Relaxed structures: amorphous Si57Y23Ge20 oxide

A learned potential made each cell by melting and quenching, and DFT then relaxed it at 0 K.

A cell of the glass, with its volume free (Ge7O66Si20Y8), relaxed in r2SCAN+rVV10:
101
Lattice="11.1569 0 0 0 11.1569 0 0 0 11.1569" pbc="T T T"
O 6.669 4.861 0.007
Y 10.942 10.496 0.087
O 0.949 2.798 0.293
O 3.651 8.199 0.429
Si 3.634 11.077 0.627
O 9.608 1.417 0.844
O 6.451 1.582 0.891
Ge 1.637 4.379 0.899
O 3.49 1.437 1.045
O 9.094 9.639 1.169
O 2.6 5.895 1.404
Ge 8.074 1.898 1.581
Si 7.085 4.846 1.567
O 0.118 4.813 1.737
O 8.153 3.633 1.857
O 7.585 6.341 2.029
Si 4.092 8.543 1.955
O 4.086 10.205 1.987
O 2.669 3.592 2.179
O 5.573 8.042 2.189
O 0.248 10.436 2.251
Si 3.18 2.112 2.508
O 5.804 4.522 2.536
O 7.898 0.807 2.943
Si 2.757 6.147 2.955
Si 6.815 7.392 3.02
O 1.958 1.24 3.09
O 3.061 7.827 3.053
Si 0.046 4.942 3.328
Y 9.312 10.085 3.303
Si 0.962 0.069 3.471
O 4.46 1.913 3.452
O 1.298 6.029 3.732
O 7.666 8.579 3.684
Y 5.865 0.422 3.817
O 9.821 5.642 3.752
Si 5.381 5.092 3.999
O 3.796 5.434 3.955
O 10.788 0.862 4.099
O 0.194 3.539 4.122
O 6.122 6.522 4.211
O 10.307 8.36 4.526
O 1.559 10.187 4.511
Y 1.332 8.168 4.894
Si 11 2.229 5.01
Ge 9.69 6.78 5.066
O 5.265 9.965 5.127
O 5.744 4.097 5.197
O 8.358 10.701 5.305
O 6.732 1.654 5.596
O 9.49 2.432 5.656
O 8.254 6.628 5.933
Ge 8.398 1.102 6.07
O 0.909 1.948 6.145
O 11.134 6.272 6.056
O 3.047 8.593 6.238
Y 7.489 8.72 6.191
Si 6.25 3.085 6.34
Si 4.553 9.287 6.391
O 5.542 8.194 7.046
O 7.507 3.482 7.207
O 4.977 2.691 7.28
O 1 8.191 7.358
Si 0.499 6.672 7.552
O 3.976 10.192 7.644
Si 2.38 9.26 7.724
O 8.878 0.859 7.751
O 8.962 8.413 7.773
O 1.768 5.732 7.91
O 6.962 10.159 8.028
Y 1.365 1.461 8.132
Y 9.324 4.058 8.136
O 1.485 10.531 8.067
O 0.399 3.553 8.519
O 2.939 3.401 8.637
O 10.447 6.239 8.59
Si 4.591 3.356 8.706
Si 8 11.101 8.8
Si 1.681 4.458 8.918
O 5.338 4.759 8.89
O 7.901 5.706 8.938
Ge 8.946 7.192 8.941
O 2.969 8.447 9.088
Y 5.372 9.041 9.284
O 7.117 1.038 9.617
Si 6.418 5.639 9.749
O 11.106 1.046 9.804
O 5.909 7.113 9.851
O 8.969 10.319 9.888
O 4.94 2.424 9.964
O 9.297 3.409 10.123
O 1.793 5.041 10.4
Si 5.862 1.257 10.574
O 8.81 7.751 10.575
O 4.801 11.115 10.629
Ge 2.214 8.633 10.665
Ge 10.541 2.423 10.771
O 0.546 8.441 10.802
Si 8.262 9.233 11.008
O 6.72 9.5 10.966
O 2.291 10.44 11.124

A cell of the glass, with its volume free (Ge7O66Si20Y8), relaxed in r2SCAN+rVV10:
101
Lattice="11.3478 0 0 0 11.3478 0 0 0 11.3478" pbc="T T T"
Si 4.191 2.409 0.043
O 2.802 3.282 0.031
O 9.746 4.868 0.246
O 7.529 0.91 0.398
O 1.25 0.325 0.546
O 3.892 6.082 0.527
O 5.245 8.185 0.468
O 5.392 3.233 0.749
O 11.185 7.071 0.66
O 0.912 4.806 0.766
O 3.817 1.102 0.851
Si 4.892 9.671 1.007
Si 8.724 1.701 1.111
Si 10.845 5.618 1.217
O 3.297 9.972 1.168
Si 2.616 0.114 1.362
Si 2.004 3.799 1.385
O 7.98 2.973 1.816
O 9.432 0.781 2.227
O 1.389 2.552 2.169
Ge 6.276 2.851 2.217
Si 3.606 6.117 2.151
O 2.344 7.254 2.161
O 2.958 4.641 2.4
O 5.493 9.963 2.497
O 5.751 1.287 2.761
O 10.611 5.345 2.768
O 2.605 0.412 2.976
O 4.777 6.501 3.095
Si 5.942 11.186 3.45
O 5.822 3.899 3.513
Si 8.909 0.387 3.735
Ge 1.899 8.134 3.657
O 7.506 10.955 3.727
Ge 1.885 1.83 3.774
O 0.885 9.597 3.755
O 9.919 10.661 4.374
O 8.772 1.759 4.549
O 1.424 3.378 4.584
O 3.286 8.562 4.607
O 0.612 0.861 4.682
Y 0.058 5.076 4.686
Si 0.131 10.642 4.728
O 1.061 7.035 4.752
O 5.125 11.261 4.874
Si 6.065 3.868 5.127
Y 4.94 7.054 5.145
O 3.064 1.636 5.341
O 7.664 3.996 5.399
Si 4.552 1.164 5.723
O 5.687 2.359 5.737
O 6.947 7.435 5.679
Si 8.807 2.859 5.761
O 10.278 3.522 5.795
O 5.127 4.915 5.884
O 0.254 10.219 6.339
Y 0.895 2.42 6.532
Y 2.038 8.294 6.557
O 3.54 6.864 6.819
O 9.576 7.38 6.915
O 8.412 2.167 7.139
Ge 7.804 7.37 7.127
O 1.049 4.473 7.255
O 4.643 0.894 7.377
O 2.771 9.938 7.726
Si 10.985 10.834 7.763
O 11.124 1.083 7.86
O 0.615 7.744 8.043
O 9.475 10.384 8.017
Y 3.777 5.279 8.112
Y 6.643 2.168 8.187
O 7.72 5.938 8.152
O 7.292 8.694 8.198
Si 10.473 7.261 8.287
O 2.21 2.209 8.42
Ge 3.56 1.165 8.729
O 5.717 4.173 8.764
Si 0.542 4.79 8.755
O 10.564 5.716 8.806
Ge 8.615 9.331 9.136
O 0.552 10.443 9.098
O 6.901 0.394 9.229
Si 2.169 9.956 9.197
Ge 7.006 5.112 9.48
O 1.849 5.375 9.497
O 4.499 6.746 9.504
O 9.73 8.045 9.501
O 11.122 3.5 9.616
O 2.804 0.031 9.816
O 4.621 2.046 9.848
O 8.227 3.776 9.781
Y 0.693 1.298 10.099
O 2.346 8.779 10.209
Si 9.694 3.701 10.514
O 8.147 9.97 10.674
Si 7.006 11.143 10.689
O 6.545 5.994 10.937
Si 5.104 6.808 10.97
Y 1.737 6.992 11.062
O 9.803 2.214 11.295
O 5.591 10.627 11.254

A cell of the glass, with its volume free (Ge7O66Si20Y8), relaxed in r2SCAN+rVV10:
101
Lattice="11.325 0 0 0 11.325 0 0 0 11.325" pbc="T T T"
O 3.983 4.68 0.062
Y 8.243 7.127 0.289
O 0.963 9.372 0.341
Y 5.483 2.011 0.745
O 10.183 7.811 0.718
O 6.903 0.228 1.048
O 1.268 0.601 1.018
Ge 2.653 4.042 1.027
O 0.891 4.151 0.982
O 3.242 2.388 1.121
O 3.961 0.162 1.195
Si 0.198 8.345 1.348
O 8.604 3.372 1.417
O 1.245 7.126 1.629
O 7.536 8.618 1.658
Si 2.615 0.871 1.936
Y 5.154 5.951 1.895
O 7.563 5.877 2.04
O 6.07 3.829 2.092
Si 7.656 4.309 2.305
O 2.948 5.214 2.383
Si 6.747 0.213 2.654
O 5.113 7.973 2.739
O 11.286 9.203 2.772
Si 1.833 6.37 2.938
Si 6.621 8.613 2.924
O 2.508 10.694 2.931
O 5.687 1.417 2.974
O 2.25 1.862 3.195
O 8.174 0.59 3.367
O 6.194 10.16 3.354
O 0.618 5.507 3.595
Ge 0.931 10.328 3.648
O 8.02 3.823 3.844
O 2.599 7.397 3.858
O 0.197 0.52 4.17
O 5.702 5.463 4.199
O 7.168 7.803 4.252
Y 5.757 3.174 4.389
Y 3.87 9.06 4.353
Si 1.314 1.688 4.499
O 0.657 3.108 4.829
Si 0.375 4.696 4.963
Si 6.176 6.746 5.044
Ge 8.306 0.746 5.086
Si 8.885 3.679 5.232
O 1.651 9.719 5.162
O 10.087 4.738 5.281
O 9.322 2.128 5.42
O 3.988 3.168 5.425
O 2.246 1.2 5.736
O 6.658 1.198 5.701
O 4.991 7.668 5.664
O 8.787 10.558 5.702
O 5.057 10.301 6.006
O 1.368 5.326 6.052
O 7.69 3.94 6.312
O 10.744 8.971 6.323
O 7.022 6.424 6.425
Si 3.335 2.173 6.477
Si 0.995 9.224 6.579
Si 5.667 0.287 6.731
O 1.979 7.999 6.925
Si 9.369 9.633 6.917
O 4.495 1.293 7.201
Y 6.184 8.729 7.287
Si 7.415 5.162 7.392
Ge 1.559 6.383 7.433
O 8.293 8.618 7.428
O 2.533 2.985 7.626
O 0.105 1.394 7.832
O 1.077 10.304 7.787
O 11.031 4.014 7.856
O 6.561 11.012 7.949
O 11.218 6.646 7.98
O 8.838 5.463 8.121
O 9.783 10.681 8.139
Ge 0.942 2.846 8.264
O 6.172 4.824 8.311
Si 10.395 5.371 8.524
Si 11.272 11.251 8.465
O 2.659 5.773 8.576
O 5.062 7.818 8.958
Y 4.582 5.642 9.448
O 1.299 3.024 9.968
O 10.717 5.31 10.136
O 0.038 11.283 10.076
Y 7.248 11.279 10.083
O 7.045 9.027 10.211
O 5.146 0.453 10.305
O 2.606 10.908 10.324
Si 5.605 8.316 10.423
O 7.187 2.227 10.521
O 9.947 2.757 10.574
O 7.909 5.08 10.699
Ge 11.322 3.81 10.843
Ge 8.351 3.454 10.968
Si 4.061 10.83 11.013
O 4.53 9.296 11.133
Si 1.188 10.857 11.121
O 5.702 6.909 11.241

A cell of the glass, with its volume free (Ge7O66Si20Y8), relaxed in r2SCAN+rVV10:
101
Lattice="11.3439 0 0 0 11.3439 0 0 0 11.3439" pbc="T T T"
O 9.432 1.857 0.043
Si 4.733 10.562 0.241
Y 10.579 0.052 0.308
O 3.649 9.432 0.337
O 4.074 0.723 0.587
O 5.587 4.722 0.835
Si 10.41 7.673 1.235
Ge 7.147 0.294 1.273
O 6.334 1.825 1.313
O 0.627 7.84 1.388
O 9.702 9.168 1.439
O 5.905 10.362 1.362
Y 2.195 9.118 1.79
O 0.935 11.108 1.795
Ge 4.649 1.668 2.17
O 9.828 6.622 2.318
O 8.472 11.214 2.325
Si 5.543 4.675 2.423
O 2.81 1.737 2.555
Si 8.76 9.634 2.738
O 4.707 3.34 2.831
Si 1.706 0.616 2.933
O 7.088 4.931 2.929
O 7.523 8.663 2.96
O 4.672 5.85 3.125
O 5.413 0.695 3.435
O 3.575 8.325 3.462
O 2.595 10.709 3.58
O 0.803 5.371 3.672
Y 5.769 7.733 3.675
Ge 10.616 6.094 3.818
O 0.577 1.22 3.963
O 9.704 9.821 4.023
Y 2.805 4.734 4.263
Si 7.763 4.996 4.399
O 9.354 5.014 4.44
Ge 3.561 9.644 4.605
O 5.327 9.816 4.74
Si 5.649 0.138 4.938
O 10.429 7.478 4.894
O 7.037 6.363 5.107
O 7.232 3.688 5.203
Si 10.362 9.033 5.283
O 1.941 2.962 5.436
O 0.502 9.688 5.386
O 7.151 0.23 5.499
Si 0.916 1.728 5.461
O 4.569 3.888 5.687
O 2.707 6.176 5.769
O 4.49 0.663 5.888
O 1.783 0.521 6.175
O 2.938 9.508 6.204
Si 6.048 3.84 6.303
O 11.011 1.958 6.534
Si 1.533 10.272 6.467
O 5.011 7.076 6.609
O 9.531 9.57 6.591
Si 6.567 6.579 6.758
Y 3.53 2.266 6.928
Y 8.469 0.065 7.042
Si 3.522 6.472 7.092
O 6.043 2.576 7.308
O 0.039 4.407 7.263
O 6.526 5.05 7.267
O 7.565 7.509 7.502
O 11.017 7.501 7.479
Si 0.166 2.888 7.867
O 3.592 5.104 8.047
O 1.026 10.161 7.955
Ge 11.17 5.917 8.087
O 2.812 7.558 8.091
O 1.652 2.438 8.32
Y 9.265 8.293 8.522
O 7.816 9.998 8.657
O 7.036 0.926 8.833
Si 5.936 2.15 8.879
O 4.394 1.732 9.007
O 9.575 5.834 8.964
O 10.45 2.676 9.081
O 1.021 6 9.361
Si 2.054 7.268 9.504
Si 0.717 9.992 9.52
O 5.51 5.761 9.748
Si 7.043 10.886 9.734
Ge 3.817 5.224 9.837
O 10.453 9.96 9.79
O 6.591 3.168 9.932
O 1.359 8.601 10.045
O 5.51 10.572 10.133
Y 2.517 1.837 10.43
O 1.262 11.216 10.386
O 3.37 3.793 10.63
Si 9.503 5.648 10.586
O 3.116 6.676 10.569
Ge 6.483 4.719 10.712
Si 10.531 2.834 10.758
O 10.4 4.426 11.087
O 7.987 5.46 11.057
O 9.939 7.145 11.093
O 7.922 11.087 11.083
O 0.579 2.248 11.301

A cell of the glass, with its volume free (Ge7O66Si20Y8), relaxed in r2SCAN+rVV10:
101
Lattice="11.2868 0 0 0 11.2868 0 0 0 11.2868" pbc="T T T"
Si 0.052 9.319 0.154
O 7.674 8.008 0.265
Y 0.17 5.909 0.517
Si 5.814 11.062 0.457
O 6.094 5.922 0.697
Y 8.252 4.684 0.757
O 10.995 1.001 0.868
O 9.996 9.151 1.048
Y 4.271 4.762 1.072
O 1.328 9.628 1.139
O 7.231 10.832 1.202
O 4.665 0.397 1.402
Si 8.834 8.069 1.425
O 5.183 2.981 1.482
O 9.448 6.556 1.515
O 1.65 4.609 1.71
O 8.815 2.901 1.781
O 2.726 2.224 1.885
Si 4.315 1.794 2.112
Si 1.66 3.224 2.54
Ge 10.813 0.79 2.568
Si 1.58 9.758 2.735
O 8.236 8.747 2.784
Ge 7.86 10.482 2.793
O 0.223 2.477 2.883
O 7.187 4.4 2.945
O 9.251 0.247 3.066
Si 8.002 2.916 3.159
O 0.758 11.055 3.223
O 3.11 9.96 3.257
O 6.956 1.747 3.416
O 1.076 8.343 3.433
O 4.617 4.862 3.567
O 4.378 1.583 3.718
O 6.582 10.548 3.97
O 2.031 3.651 4.135
Si 6.227 4.97 4.135
O 6.514 6.551 4.292
Ge 5.763 0.765 4.45
O 8.945 3.146 4.474
O 2.527 6.402 4.463
O 4.839 8.466 4.535
Ge 3.235 4.836 4.685
Si 3.75 9.645 4.741
Si 1.644 7.727 4.839
Y 11.04 3.095 5.008
O 10.769 0.987 5.273
Si 5.856 7.565 5.364
O 6.432 4.199 5.493
O 4.404 10.911 5.494
O 2.541 8.877 5.562
O 0.513 7.268 5.859
O 9.818 9.416 5.949
O 6.246 1.337 6
O 6.97 8.454 6.114
O 9.219 6.644 6.185
O 3.787 4.396 6.272
O 11.095 4.768 6.258
Y 7.809 2.82 6.443
O 5.048 6.715 6.513
Ge 8.618 8.254 6.537
Si 10.759 6.284 6.611
Si 10.825 1.078 6.863
O 1.139 1.339 7.156
O 10.07 2.502 7.183
Si 4.587 5.405 7.317
Si 10.317 9.673 7.543
Y 5.116 0.442 7.695
O 10.128 11.269 7.805
O 0.495 9.226 7.897
O 8.393 4.309 8.068
O 7.087 1.632 8.234
O 5.763 4.723 8.227
O 11.02 6.304 8.207
O 9.058 8.782 8.193
O 3.339 5.791 8.326
O 5.311 9.827 8.481
O 1.758 3.63 8.626
Ge 1.84 1.825 8.68
Y 10.613 4.16 8.714
O 3.41 1.226 8.827
Y 1.526 7.675 8.874
Si 7.176 4.639 9.043
Si 2.671 4.748 9.444
O 0.382 1.765 9.748
O 3.184 8.679 9.662
Si 4.736 9.009 9.73
Ge 7.498 1.722 9.893
O 7.545 5.958 9.921
O 5.53 7.563 9.888
O 1.594 5.687 10.176
O 9.145 1.291 10.278
O 7.22 3.481 10.268
O 3.763 4.154 10.413
O 11.031 10.506 10.366
O 6.171 0.824 10.546
Si 10.659 0.789 10.604
O 10.123 4.607 10.809
O 0.337 7.898 10.758
Si 6.636 6.978 10.864
O 5.167 9.737 11.136

A cell of the glass, with its volume free (Ge7O66Si20Y8), relaxed in r2SCAN+rVV10:
101
Lattice="11.1404 0 0 0 11.1404 0 0 0 11.1404" pbc="T T T"
Ge 6.079 1.779 0.041
Y 10.707 1.988 0.337
Y 9.684 8.554 0.382
Y 5.506 9.201 0.376
O 1.82 0.914 0.537
Ge 6.833 6.108 0.458
O 10.712 10.615 0.729
O 3.398 5.477 0.777
O 7.423 7.708 0.924
Ge 1.929 4.679 1.183
Y 1.738 9.984 1.256
O 6.466 1.847 1.733
O 6.247 5.029 1.708
O 10.052 3.916 1.84
O 0.803 5.825 1.851
O 4.704 8.011 1.907
O 9.53 6.714 2.01
O 6.339 10.272 2.039
O 9.799 1.206 2.346
O 1.993 3.333 2.259
Si 10.426 5.407 2.322
Si 10.214 10.793 2.284
O 9.161 9.546 2.375
O 3.337 10.308 2.586
Si 6.358 0.555 2.748
O 0.392 10.437 3.172
Y 8.084 7.937 3.28
Si 6.287 5.03 3.355
Si 4.712 7.65 3.44
Si 3.598 0.198 3.738
O 7.666 0.729 3.709
O 5.066 0.84 3.705
Y 9.208 2.872 3.721
O 6.103 6.696 3.699
O 2.471 1.374 3.833
Si 1.767 2.847 3.776
O 7.696 4.485 3.843
O 3.311 6.906 3.8
O 5.002 4.336 4.047
O 10.41 5.193 3.978
O 0.27 2.483 4.256
O 4.939 8.792 4.62
O 2.536 3.816 4.784
O 9.885 7.567 4.937
O 8.077 9.311 5.1
Y 0.803 0.364 5.177
Si 10.749 6.191 5.211
O 3.161 10.626 5.171
Ge 7.861 0.092 5.347
O 1.179 6.427 5.264
Si 2.742 6.744 5.323
Si 4.022 4.195 5.359
O 9.682 11.03 5.61
Si 3.925 9.321 5.807
O 7.952 1.876 5.879
Ge 9.722 9.17 5.865
O 3.705 5.663 6.024
O 2.889 8.137 6.109
O 0.478 9.43 6.142
O 6.345 10.944 6.139
O 4.534 3.218 6.482
O 10.272 5.494 6.585
O 10.119 2.696 6.857
O 1.362 1.269 6.989
O 4.433 9.773 7.257
Ge 8.541 2.156 7.493
Ge 10.768 4.13 7.545
O 9.801 8.876 7.631
Si 5.655 10.793 7.594
Si 0.285 9.208 7.779
O 1.348 4.163 8.124
O 5.34 1.034 8.302
O 7.966 3.573 8.343
O 8.457 0.69 8.447
O 1.074 7.95 8.417
Si 1.117 0.938 8.523
Y 4.224 2.87 8.525
O 6.619 9.906 8.59
O 0.733 10.474 8.661
O 2.641 1.181 9.209
O 10.332 4.485 9.247
O 0.06 1.769 9.376
O 3.823 4.835 9.407
Si 7.725 10.758 9.438
Si 0.789 4.558 9.632
Si 1.558 7.549 9.909
Si 7.882 3.689 9.994
O 3.167 7.438 10.083
O 6.278 3.216 10.205
O 1.06 6.036 10.151
O 8.655 9.711 10.164
Si 3.952 6.018 10.448
O 7.921 5.247 10.521
O 6.761 0.258 10.638
O 5.45 6.665 10.648
Si 3.115 0.741 10.733
O 8.716 2.597 10.786
O 3.625 10.351 10.913
O 4.316 1.815 11
O 1.215 3.712 10.962
O 0.812 8.401 11.051
